Relaxed structures: Pm-3m LaCd(110) on Im-3m Fe(110)

1 cell of LaCd(110) on 4 of Fe(110), with [001] along [1-10]; the film is strained by +3.4% and +3.4% in the plane and −3.2% along its normal. The learned potential PET-MAD placed the film on the substrate, for up to three pairs of terminations. DFT then relaxed up to 6 Å on each side of the interface, with the rest of the substrate held and the rest of the film rigid, and the same atoms of each slab alone.

The interface (5 Cd, 24 Fe and 5 La atoms), relaxed in r2SCAN+rVV10:
34
Lattice="-3.2966 2.3311 0 -3.2966 -4.6621 0 0 0 36" pbc="T T F"
Fe -2.473 -3.497 6.515
Fe -3.297 -1.166 6.515
Fe -0.824 -1.166 6.515
Fe -1.648 1.165 6.515
Fe -4.121 -2.331 8.533
Fe -1.648 -2.331 8.533
Fe -2.473 0 8.533
Fe 0 0 8.533
Fe -2.473 -3.497 10.552
Fe -3.297 -1.166 10.552
Fe -0.824 -1.166 10.552
Fe -1.648 1.166 10.552
Fe -3.296 -4.659 12.569
Fe -4.123 -2.332 12.569
Fe -1.653 -2.336 12.568
Fe -2.474 -0.001 12.57
Fe -4.936 -3.481 14.586
Fe -2.476 -3.499 14.615
Fe -3.314 -1.187 14.581
Fe -0.827 -1.167 14.566
Fe -2.481 -0.008 16.471
Fe -1.635 -2.308 16.614
Fe -0.025 -0.032 16.624
Fe -4.126 -2.335 16.722
La -2.521 -0.069 18.907
Cd -2.491 -3.522 18.96
La -4.437 -2.777 21.608
Cd -1.217 -1.721 21.61
Cd -2.637 -3.728 24.282
La -2.637 -0.231 24.282
La -4.278 -2.563 26.908
Cd -0.988 -1.395 26.99
Cd -5.929 -1.399 29.504
La -2.634 -0.232 29.54

The strained slab of Pm-3m LaCd(110) alone (5 Cd and 5 La atoms), relaxed in r2SCAN+rVV10:
10
Lattice="-3.2966 2.3311 0 -3.2966 -4.6621 0 0 0 24" pbc="T T F"
Cd -5.951 -1.424 6.67
La -2.66 -0.267 6.717
La -4.37 -2.686 9.285
Cd -4.404 0.764 9.29
Cd -5.921 -1.381 11.983
La -2.624 -0.215 11.983
La -4.265 -2.547 14.61
Cd -0.975 -1.38 14.692
Cd -5.916 -1.383 17.205
La -2.622 -0.216 17.242
